Relaxed structures from a DFT study of these cases:
- W on Ga's site with added H near the interface of amorphous HfO2 on amorphous InGa3Zn2O8
- W on Ga's site near the interface of amorphous HfO2 on amorphous InGa3Zn2O8

They can include metastable forms and reference structures, such as a clean host or a free molecule. Learned potentials proposed many of the starting structures, and made any amorphous part.

A periodic cell (Ga29HHf40In10O160WZn20, charge +4), relaxed in r2SCAN:
261
Lattice="11 0 0 0 11 0 0 0 25.96" pbc="T T T"
O 6.214 8.445 -0.001
Ga 0.787 4.989 0.126
O 0.549 1.371 0.486
Ga 1.789 9.425 0.581
O 4.301 10.952 0.626
O 4.484 5.803 0.726
O 0.492 8.139 0.841
Zn 4.768 1.855 0.886
O 10.158 5.932 0.923
O 3.389 8.478 0.972
In 9.741 2.483 1.119
O 7.67 10.034 1.24
Zn 7.229 0.907 1.584
O 1.726 5.687 1.609
O 7.195 5.922 1.635
Zn 7.097 8.036 1.737
In 9.768 9.962 1.678
Zn 2.587 3.84 1.888
Zn 5.699 4.57 1.858
O 0.969 10.366 2.041
O 3.131 1.95 2.05
O 6.2 2.643 2.067
Ga 4.515 9.783 2.083
Ga 1.37 1.303 2.206
Ga 0.435 6.923 2.305
Ga 8.888 5.596 2.444
O 9.129 8.045 2.362
O 0.704 3.13 2.48
In 3.46 6.769 2.46
O 9.365 0.875 2.556
O 8.899 3.726 2.596
O 5.768 0.136 2.867
O 5.29 8.132 2.854
O 4.026 4.641 3.016
O 1.68 7.89 3.326
O 10.511 5.859 3.532
O 3.378 10.276 3.478
Zn 4.098 1.145 3.62
Zn 7.465 2.884 3.558
Ga 1.598 9.75 3.792
Ga 0.196 4.178 3.92
O 1.157 0.779 4.129
O 8.048 6.218 4.106
Ga 6.709 10.731 4.343
In 8.959 8.063 4.462
In 10.026 0.89 4.599
O 10.192 9.725 4.61
O 3.706 6.665 4.655
Ga 5.49 7.898 4.734
Ga 3.464 4.524 4.752
O 7.072 9.01 4.78
O 6.41 3.697 4.909
O 3.595 2.396 5.025
O 1.642 4.657 4.997
O 7.948 0.959 5.067
O 10.254 3.047 5.082
Ga 7.086 5.296 5.295
O 1.673 9.285 5.644
O 5.558 0.365 5.694
Ga 2.696 7.809 5.721
In 1.984 1.418 5.986
O 6.105 6.652 5.958
O 4.393 8.645 6.098
Zn 5.117 2.874 6.17
O 9.707 7.601 6.53
Zn 10.95 9.541 6.477
O 3.986 4.534 6.566
O 0.02 0.641 6.662
Ga 7.181 0.658 6.822
Ga 10.531 3.397 6.843
O 8.099 5.059 6.911
Ga 4.65 10.249 6.858
Zn 1.871 5.032 6.97
Zn 4.642 6.291 7.101
O 3.114 0.169 7.324
O 1.331 3.038 7.286
O 10.725 5.225 7.303
O 2.448 6.899 7.379
O 6.395 2.238 7.482
W 9.193 6.304 7.679
O 8.56 10.662 7.706
O 9.349 2.472 7.866
O 6.105 10.405 8.038
Ga 10.016 0.718 8.248
O 7.83 7.459 8.376
O 0.446 9.744 8.495
In 7.676 3.475 8.656
Ga 2.243 10.3 8.723
Ga 7.582 9.352 8.773
Zn 5.469 1.422 9.036
O 4.634 6.384 9.042
Zn 1.786 2.627 9.052
O 3.872 2.817 9.154
H 0.302 6.701 9.197
O 3.524 9.029 9.246
O 8.874 5.087 9.31
O 10.399 7.059 9.265
Ga 2.803 7.213 9.301
Ga 4.213 4.573 9.673
O 2.378 5.396 9.741
O 1.967 0.691 9.862
O 7.2 1.907 10.014
O 6.204 4.446 9.956
O 10.056 0.919 10.095
In 6.489 6.605 10.126
Ga 10.805 8.94 10.06
O 8.964 9.384 10.152
O 6.435 8.845 10.298
O 4.777 0.46 10.48
O 1.412 7.913 10.512
Ga 4.752 9.659 10.615
Ga 9.597 5.97 10.78
O 1.338 2.996 10.86
Ga 8.425 0.902 10.98
In 3.401 1.894 11.112
Zn 0.675 0.482 11.241
O 8.212 6.949 11.264
O 3.761 4.088 11.524
Ga 1.884 4.738 11.516
Zn 6.92 3.213 11.56
O 10.866 5.063 11.641
Ga 7.914 8.894 11.689
O 5.334 6.591 11.878
O 0.141 9.614 11.852
O 7.639 10.779 12.2
O 8.518 2.263 12.259
In 10.485 2.975 12.281
O 4.403 9.2 12.316
Ga 1.165 7.998 12.443
Ga 4.912 5.035 12.63
O 2.046 6.269 12.757
O 3.062 0.99 12.875
O 0.228 1.163 12.992
O 6.084 3.74 13.135
O 10.556 7.324 13.25
Zn 5.71 8.009 13.197
O 1.394 3.704 13.342
O 7.59 8.35 13.387
Zn 10.359 10.36 13.486
Zn 3.441 10.166 13.596
O 9.773 4.098 13.904
Hf 0.214 5.487 13.901
O 2.098 8.589 14.011
Hf 7.349 0.754 14.156
Hf 1.933 1.943 14.227
O 4.252 5.26 14.338
Zn 8.964 7.531 14.507
Hf 3.139 6.919 14.707
O 8.858 10.661 14.723
O 4.888 7.918 14.932
O 5.707 1.848 14.961
O 0.29 10.49 15.148
Hf 5.346 3.795 15.249
O 6.13 10.462 15.201
O 8.503 2.102 15.298
O 1.61 5.692 15.345
O 2.982 10.922 15.327
O 3.23 2.855 15.501
O 9.983 5.953 15.575
O 7.073 4.891 15.651
O 0.701 1.926 15.82
Hf 8.928 4.105 15.793
Hf 9.97 0.822 16.088
O 8.003 7.864 16.144
Hf 1.515 9.405 16.198
Hf 4.675 0.603 16.311
Hf 6.18 8.729 16.386
O 2.695 7.669 16.583
O 10.957 8.076 16.776
O 10.931 4.048 16.967
Hf 0.588 6.146 17.065
Hf 1.871 2.999 17.204
O 5.26 4.018 17.225
O 4.713 9.792 17.442
O 9.953 10.391 17.535
O 5.471 7.202 17.599
O 6.028 1.201 17.689
O 3.499 1.764 17.846
O 9.588 1.861 17.85
O 8.423 4.285 17.752
Hf 9.069 8.492 17.798
Hf 6.79 5.564 17.869
O 2.077 10.136 17.895
O 2.122 4.854 18.003
O 7.332 9.604 17.977
Hf 3.656 8.077 18.425
O 1.07 1.839 18.666
O 8.186 6.824 18.718
Hf 5.261 2.803 18.877
Hf 10.083 3.653 18.891
O 10.733 5.758 18.898
O 1.671 7.558 19.026
Hf 10.153 0.478 19.241
Hf 6.543 0.033 19.309
Hf 2.693 0.493 19.35
O 6.149 4.689 19.544
O 3.837 6.405 19.616
O 10.096 8.405 19.571
O 6.961 2.103 19.847
Hf 1.782 5.657 19.926
O 4.662 0.965 20.007
O 3.45 9.453 20.005
O 8.441 10.835 20.118
O 0.811 10.769 20.189
O 8.899 4.525 20.298
O 4.128 3.458 20.439
O 0.744 3.948 20.361
O 9.908 2.104 20.458
Hf 9.433 6.499 20.465
Hf 0.887 8.771 20.524
O 6.178 9.806 20.92
O 2.374 1.577 21.169
Hf 4.719 5.349 21.186
Hf 7.578 3.348 21.288
O 0.38 6.791 21.296
O 8.056 7.712 21.345
Hf 0.595 2.334 21.538
O 2.666 5.661 21.748
Hf 8.111 9.659 21.8
Hf 4.407 9.096 21.851
O 10.271 9.484 21.937
Hf 4.202 2.048 22.026
O 6.6 4.96 22.044
O 5.261 7.221 21.979
O 2.294 8.492 22.072
O 4.264 0.011 22.542
O 6.209 2.215 22.528
O 9.089 5.748 22.539
O 8.711 2.816 22.908
O 4.196 4.008 22.901
Hf 7.185 6.745 22.948
Hf 1.638 6.844 23.058
O 0.559 3.491 23.178
O 0.418 0.99 23.274
O 7.013 8.819 23.402
O 8.653 10.774 23.476
Hf 10.656 10.206 23.728
Hf 9.701 4.348 23.804
O 0.386 8.292 23.997
O 4.166 8.95 24.02
O 3.166 1.781 24.072
Hf 7.116 2.291 24.398
O 3.044 6.36 24.433
O 0.255 5.861 24.474
O 5.732 6.019 24.464
Hf 3.909 10.896 24.555
O 6.089 0.399 24.725
Hf 1.263 2.171 24.732
O 8.364 6.928 24.744
Hf 4.12 4.532 24.767
O 8.042 4.068 24.976
O 1.889 10.438 25.027
Hf 7.446 9.958 25.073
O 5.434 3.096 25.416
Hf 10.166 7.445 25.368
Hf 4.572 7.507 25.364
O 10.683 3.552 25.549
O 9.604 9.513 25.482
O 2.34 3.844 25.681
Zn 7.24 5.626 25.723
O 8.255 1.434 25.899

A periodic cell (Ga29HHf40In10O160WZn20, charge +4), relaxed in r2SCAN:
261
Lattice="11 0 0 0 11 0 0 0 25.96" pbc="T T T"
O 6.226 8.443 0.006
Ga 0.804 4.985 0.13
O 0.564 1.365 0.473
Ga 1.799 9.422 0.581
O 4.301 10.935 0.627
O 4.515 5.795 0.727
Zn 4.791 1.833 0.891
O 10.187 5.927 0.926
O 0.487 8.15 0.88
O 3.391 8.461 0.977
In 9.75 2.472 1.099
O 7.69 10.021 1.246
Zn 7.255 0.888 1.591
O 1.76 5.693 1.607
O 7.213 5.909 1.664
Zn 7.104 8.031 1.741
In 9.784 9.931 1.695
Zn 5.731 4.537 1.842
Zn 2.615 3.826 1.871
O 0.984 10.37 2.04
O 3.154 1.935 2.056
O 6.237 2.616 2.064
Ga 4.512 9.773 2.086
Ga 1.388 1.301 2.193
Ga 0.482 6.916 2.323
Ga 8.923 5.605 2.445
In 3.498 6.747 2.447
O 9.104 8.014 2.381
O 9.365 0.87 2.538
O 0.731 3.129 2.452
O 8.931 3.728 2.581
O 5.773 0.112 2.867
O 5.294 8.121 2.856
O 4.062 4.607 3.003
O 1.693 7.89 3.385
Zn 7.518 2.848 3.545
O 10.552 5.849 3.527
O 3.38 10.26 3.489
Zn 4.103 1.122 3.636
Ga 1.583 9.77 3.806
Ga 0.202 4.154 3.897
O 1.168 0.788 4.125
O 8.139 6.18 4.168
Ga 6.704 10.708 4.35
In 8.972 8.065 4.485
O 10.233 9.719 4.543
In 10.027 0.87 4.576
O 3.69 6.628 4.63
Ga 3.476 4.495 4.729
Ga 5.474 7.897 4.731
O 7.071 8.984 4.793
O 6.466 3.634 4.918
O 3.604 2.383 5.035
O 10.24 3.003 5.024
O 1.651 4.602 4.986
O 7.95 0.925 5.064
Ga 7.084 5.258 5.247
Ga 2.632 7.78 5.639
O 5.547 0.341 5.691
O 1.674 9.305 5.664
O 6.049 6.59 5.904
In 1.979 1.426 5.992
O 4.357 8.606 6.094
Zn 5.13 2.86 6.181
O 4.002 4.524 6.545
Zn 10.946 9.552 6.479
O 9.746 7.757 6.598
O 0.012 0.657 6.651
Ga 7.174 0.651 6.828
Ga 10.476 3.339 6.789
Zn 1.941 4.964 6.949
Ga 4.627 10.221 6.852
O 7.804 5.215 7.106
O 10.429 5.191 7.066
Zn 4.555 6.34 7.08
O 3.107 0.173 7.322
O 1.277 3.082 7.297
O 2.401 6.852 7.322
H 7.089 5.842 7.351
O 6.4 2.231 7.498
O 8.549 10.644 7.697
O 9.303 2.435 7.828
W 9.363 6.485 7.837
O 6.088 10.384 8.025
Ga 10.008 0.684 8.256
O 7.724 7.441 8.329
O 0.409 9.8 8.511
In 7.698 3.487 8.694
Ga 2.228 10.313 8.726
Ga 7.553 9.335 8.764
Zn 5.458 1.429 9.037
O 4.608 6.381 9.022
Zn 1.758 2.659 9.064
O 3.855 2.827 9.148
O 10.334 7.131 9.24
O 3.472 9.002 9.219
O 8.951 5.071 9.322
Ga 2.685 7.183 9.28
Ga 4.21 4.583 9.674
O 2.37 5.366 9.732
O 1.939 0.711 9.854
O 7.178 1.917 10.038
O 6.206 4.459 9.969
O 10.031 0.957 10.096
In 6.468 6.614 10.137
Ga 10.787 8.916 10.05
O 8.937 9.413 10.143
O 6.409 8.838 10.298
O 4.727 0.434 10.436
O 1.386 7.924 10.528
Ga 4.712 9.632 10.591
Ga 9.641 5.997 10.776
O 1.324 2.999 10.877
Ga 8.404 0.893 10.986
In 3.385 1.89 11.103
Zn 0.642 0.478 11.228
O 8.224 6.957 11.245
O 3.756 4.087 11.526
Ga 1.875 4.746 11.517
Zn 6.921 3.22 11.581
O 10.877 5.073 11.665
Ga 7.905 8.893 11.683
O 0.109 9.619 11.847
O 5.322 6.594 11.887
O 7.612 10.775 12.204
O 8.508 2.242 12.287
In 10.476 2.976 12.29
O 4.374 9.196 12.302
Ga 1.158 8.009 12.446
Ga 4.901 5.035 12.635
O 2.048 6.279 12.762
O 3.09 1.011 12.886
O 0.239 1.166 12.992
O 6.085 3.754 13.15
Zn 5.697 8.024 13.191
O 10.554 7.33 13.26
O 1.393 3.71 13.355
O 7.58 8.345 13.381
Zn 10.36 10.364 13.489
Zn 3.436 10.175 13.591
O 9.768 4.105 13.907
Hf 0.214 5.492 13.906
O 2.091 8.598 14.015
Hf 7.354 0.769 14.152
Hf 1.937 1.953 14.226
O 4.248 5.264 14.345
Zn 8.961 7.538 14.501
Hf 3.137 6.926 14.702
O 8.858 10.67 14.72
O 4.886 7.928 14.931
O 5.713 1.857 14.969
O 0.286 10.489 15.153
O 6.132 10.468 15.201
O 8.508 2.109 15.306
Hf 5.346 3.802 15.256
O 1.614 5.698 15.348
O 2.986 10.921 15.33
O 3.235 2.857 15.509
O 9.988 5.954 15.585
O 7.074 4.898 15.664
O 0.708 1.925 15.825
Hf 8.931 4.112 15.799
Hf 9.973 0.826 16.09
O 8.011 7.875 16.142
Hf 1.52 9.41 16.198
Hf 4.68 0.605 16.309
Hf 6.184 8.733 16.38
O 2.697 7.671 16.584
O 10.963 8.079 16.783
O 10.938 4.048 16.972
Hf 0.595 6.15 17.068
Hf 1.877 2.998 17.208
O 5.264 4.02 17.234
O 4.715 9.79 17.439
O 9.953 10.394 17.538
O 5.479 7.203 17.596
O 6.032 1.197 17.694
O 8.429 4.285 17.759
Hf 9.074 8.493 17.799
O 3.504 1.764 17.854
O 9.594 1.863 17.854
Hf 6.794 5.565 17.872
O 2.078 10.138 17.9
O 2.13 4.854 18.006
O 7.333 9.604 17.982
Hf 3.665 8.077 18.421
O 1.075 1.836 18.673
O 8.195 6.825 18.72
Hf 5.269 2.8 18.879
Hf 10.09 3.655 18.893
O 10.742 5.758 18.903
O 1.681 7.556 19.03
Hf 10.163 0.48 19.241
Hf 6.554 0.031 19.314
Hf 2.7 0.491 19.353
O 6.16 4.687 19.551
O 3.85 6.407 19.619
O 10.105 8.406 19.575
O 6.971 2.101 19.849
Hf 1.794 5.655 19.927
O 4.672 0.963 20.014
O 3.461 9.451 20.005
O 8.454 10.832 20.124
O 0.818 10.77 20.198
O 8.909 4.527 20.304
O 4.137 3.457 20.443
O 0.754 3.947 20.364
O 9.911 2.105 20.462
Hf 9.444 6.5 20.466
Hf 0.897 8.77 20.525
O 6.191 9.805 20.929
O 2.384 1.576 21.173
Hf 4.733 5.348 21.186
Hf 7.589 3.346 21.289
O 0.392 6.79 21.301
O 8.064 7.71 21.347
Hf 0.603 2.331 21.535
O 2.68 5.658 21.75
Hf 4.418 9.092 21.847
Hf 8.127 9.655 21.805
O 10.286 9.472 21.949
Hf 4.214 2.043 22.023
O 6.614 4.958 22.05
O 5.276 7.219 21.986
O 2.306 8.49 22.075
O 4.271 0.006 22.541
O 6.221 2.209 22.532
O 9.104 5.751 22.544
O 8.718 2.82 22.915
O 4.212 4.005 22.904
Hf 7.202 6.741 22.953
Hf 1.653 6.84 23.059
O 0.566 3.489 23.176
O 0.431 0.986 23.274
O 7.04 8.812 23.415
O 8.67 10.772 23.482
Hf 10.674 10.201 23.736
Hf 9.711 4.35 23.808
O 0.41 8.289 24.015
O 4.182 8.945 24.02
O 3.179 1.779 24.074
Hf 7.127 2.289 24.399
O 3.06 6.355 24.437
O 0.273 5.858 24.478
O 5.752 6.016 24.47
Hf 3.92 10.892 24.552
O 6.095 0.396 24.73
Hf 1.275 2.171 24.723
Hf 4.138 4.529 24.767
O 8.385 6.912 24.757
O 8.057 4.061 24.993
O 1.899 10.426 25.024
Hf 7.464 9.963 25.078
O 5.447 3.093 25.43
Hf 10.183 7.439 25.377
Hf 4.589 7.505 25.359
O 10.701 3.55 25.546
O 9.62 9.504 25.489
O 2.357 3.842 25.686
Zn 7.256 5.624 25.74
O 8.267 1.412 25.885

A periodic cell (Ga29HHf40In10O160WZn20, charge +4), relaxed in r2SCAN:
261
Lattice="11 0 0 0 11 0 0 0 25.96" pbc="T T T"
Ga 0.773 4.989 0.162
O 0.54 1.329 0.478
Ga 1.82 9.406 0.521
O 4.29 10.97 0.618
O 4.479 5.789 0.728
O 0.607 8.059 0.713
Zn 4.815 1.848 0.902
O 10.106 5.928 0.914
O 3.415 8.482 0.942
In 9.739 2.457 1.119
O 7.759 9.798 1.297
Zn 7.3 0.771 1.609
O 7.232 5.987 1.645
In 9.865 9.958 1.638
O 1.674 5.67 1.655
Zn 6.948 7.976 1.673
Zn 2.612 3.844 1.878
Zn 5.694 4.597 1.894
Ga 4.526 9.784 2.047
O 1.048 10.338 2.016
O 3.152 1.955 2.053
O 6.147 2.681 2.107
Ga 1.405 1.28 2.185
Ga 0.345 7.016 2.34
In 3.401 6.775 2.432
O 9.36 0.822 2.537
O 0.716 3.081 2.454
Ga 8.92 5.531 2.475
O 9.684 8.081 2.545
O 8.84 3.676 2.567
O 5.84 0.121 2.809
O 5.243 8.116 2.84
O 4.011 4.679 3.035
O 1.709 7.912 3.286
O 10.55 5.759 3.542
O 3.469 10.304 3.494
Zn 4.148 1.198 3.615
Zn 7.427 2.84 3.587
Ga 1.709 9.757 3.771
Ga 0.3 4.135 3.899
O 1.177 0.741 4.117
O 8.095 6.25 4.101
Ga 6.734 10.736 4.329
In 8.963 8.109 4.495
In 10.027 0.905 4.59
O 3.679 6.693 4.666
Ga 5.459 7.908 4.714
O 7.05 9.004 4.72
Ga 3.476 4.658 4.779
O 6.451 3.765 4.932
O 10.028 9.828 4.851
O 7.913 1.056 5.003
O 3.618 2.414 5.044
O 10.318 3.008 5.038
O 1.659 4.654 5.069
Ga 7.179 5.337 5.351
O 1.66 9.274 5.611
O 5.572 0.357 5.669
Ga 2.691 7.812 5.774
O 6.103 6.673 5.912
In 2 1.447 5.976
O 4.397 8.646 6.129
Zn 5.129 2.957 6.157
H 10.901 5.654 6.167
O 9.718 7.561 6.497
Zn 10.985 9.62 6.523
O 4.028 4.605 6.596
O 0.058 0.73 6.705
Ga 7.166 0.752 6.785
Ga 10.557 3.37 6.8
Ga 4.64 10.276 6.847
O 8.046 5.157 7.038
O 10.716 5.263 7.038
Zn 2.052 4.952 7.139
Zn 4.727 6.372 7.158
O 3.094 0.167 7.316
O 1.346 3.07 7.33
O 2.427 6.897 7.397
O 6.376 2.296 7.475
O 8.509 10.757 7.698
O 9.334 2.519 7.819
W 9.085 6.53 7.826
O 6.049 10.495 8.062
Ga 9.986 0.783 8.246
O 7.664 7.598 8.28
O 0.441 9.755 8.491
In 7.681 3.55 8.623
Ga 2.233 10.307 8.729
Ga 7.505 9.485 8.8
Zn 5.476 1.446 9.05
Zn 1.775 2.583 9.083
O 4.609 6.405 9.078
O 3.878 2.819 9.167
O 10.216 7.165 9.208
O 9.01 5.071 9.257
Ga 2.683 7.198 9.305
O 3.472 9.02 9.278
Ga 4.22 4.578 9.681
O 2.373 5.348 9.693
O 1.968 0.684 9.887
O 7.212 1.954 9.989
O 6.223 4.49 9.974
Ga 10.756 8.878 10.001
O 10.046 0.986 10.088
O 8.912 9.476 10.124
In 6.421 6.645 10.208
O 6.393 8.871 10.312
O 4.781 0.477 10.505
O 1.347 7.877 10.523
Ga 4.701 9.674 10.629
Ga 9.679 6.031 10.714
O 1.333 2.992 10.881
Ga 8.407 0.923 10.971
In 3.401 1.9 11.138
Zn 0.633 0.443 11.225
O 8.227 6.964 11.2
O 3.748 4.101 11.526
Ga 1.861 4.749 11.491
Zn 6.932 3.248 11.557
O 10.867 5.073 11.646
Ga 7.912 8.915 11.671
O 0.069 9.592 11.819
O 5.298 6.606 11.947
O 7.624 10.797 12.197
O 8.503 2.269 12.267
In 10.475 2.974 12.265
O 4.378 9.207 12.332
Ga 1.131 7.997 12.436
Ga 4.885 5.028 12.656
O 2.036 6.266 12.748
O 3.068 0.998 12.905
O 0.218 1.154 12.978
O 6.07 3.738 13.138
Zn 5.706 8.053 13.223
O 10.537 7.318 13.258
O 1.38 3.702 13.354
O 7.593 8.347 13.36
Zn 10.341 10.354 13.476
Zn 3.416 10.165 13.611
O 9.768 4.084 13.905
Hf 0.202 5.48 13.897
O 2.071 8.585 14.002
Hf 7.341 0.756 14.152
Hf 1.906 1.951 14.22
O 4.23 5.247 14.363
Zn 8.955 7.532 14.5
Hf 3.126 6.922 14.696
O 8.843 10.653 14.722
O 4.875 7.919 14.945
O 5.701 1.844 14.962
O 0.278 10.479 15.136
O 6.118 10.456 15.199
O 8.496 2.093 15.302
Hf 5.341 3.789 15.256
O 1.601 5.695 15.339
O 2.979 10.883 15.356
O 3.221 2.827 15.509
O 9.975 5.937 15.581
O 7.068 4.882 15.658
O 0.691 1.908 15.827
Hf 8.926 4.095 15.795
Hf 9.96 0.807 16.087
O 7.992 7.854 16.135
Hf 1.501 9.398 16.198
Hf 4.666 0.604 16.307
Hf 6.174 8.729 16.392
O 2.691 7.671 16.574
O 10.946 8.058 16.77
O 10.924 4.029 16.97
Hf 0.578 6.129 17.06
Hf 1.865 2.978 17.207
O 5.252 4.012 17.23
O 4.726 9.799 17.47
O 9.965 10.373 17.534
O 5.467 7.198 17.602
O 6.03 1.201 17.684
O 8.416 4.27 17.759
Hf 9.07 8.475 17.789
O 3.496 1.75 17.853
O 9.58 1.843 17.855
Hf 6.783 5.557 17.866
O 2.075 10.108 17.903
O 2.119 4.838 17.995
O 7.342 9.598 17.967
Hf 3.65 8.073 18.419
O 1.067 1.817 18.67
O 8.184 6.812 18.718
Hf 5.263 2.792 18.876
Hf 10.073 3.637 18.893
O 10.724 5.739 18.895
O 1.664 7.538 19.014
Hf 10.152 0.462 19.242
Hf 6.535 0.015 19.294
Hf 2.695 0.471 19.349
O 6.144 4.685 19.544
O 3.836 6.403 19.617
O 10.093 8.384 19.564
O 6.956 2.093 19.858
Hf 1.782 5.639 19.912
O 4.665 0.95 20.006
O 3.439 9.44 20.006
O 8.432 10.824 20.11
O 0.814 10.755 20.189
O 8.902 4.511 20.32
O 4.129 3.442 20.439
O 0.744 3.93 20.355
O 9.906 2.087 20.463
Hf 9.431 6.484 20.464
Hf 0.888 8.755 20.511
O 6.174 9.773 20.896
O 2.381 1.554 21.171
Hf 4.722 5.334 21.179
Hf 7.58 3.326 21.303
O 0.374 6.767 21.285
O 8.061 7.69 21.357
Hf 0.603 2.317 21.53
O 2.663 5.627 21.734
Hf 4.406 9.073 21.844
Hf 8.107 9.642 21.783
O 10.265 9.484 21.904
Hf 4.208 2.031 22.019
O 6.604 4.944 22.048
O 5.258 7.197 21.995
O 2.296 8.453 22.051
O 4.289 10.994 22.534
O 6.215 2.191 22.55
O 9.084 5.734 22.592
O 8.713 2.782 22.922
O 4.204 3.992 22.896
Hf 7.181 6.73 22.963
Hf 1.633 6.808 23.037
O 0.571 3.47 23.178
O 0.419 0.984 23.267
O 6.989 8.816 23.381
O 8.659 10.741 23.47
Hf 10.669 10.191 23.698
Hf 9.72 4.304 23.811
O 0.368 8.262 23.927
O 4.124 8.929 23.997
O 3.182 1.768 24.064
Hf 7.124 2.239 24.408
O 3.044 6.316 24.41
O 0.26 5.83 24.48
O 5.75 5.991 24.486
Hf 3.934 10.88 24.542
O 6.121 0.343 24.736
Hf 1.278 2.146 24.735
Hf 4.129 4.49 24.766
O 8.321 7 24.782
O 8.074 4.016 25.016
O 1.898 10.444 24.985
Hf 7.473 9.886 25.065
Hf 10.187 7.425 25.337
Hf 4.537 7.473 25.328
O 5.456 3.056 25.393
O 9.655 9.513 25.469
O 10.703 3.529 25.562
O 2.347 3.828 25.691
Zn 7.287 5.593 25.731
O 8.236 1.344 25.949
O 6.121 8.502 25.921
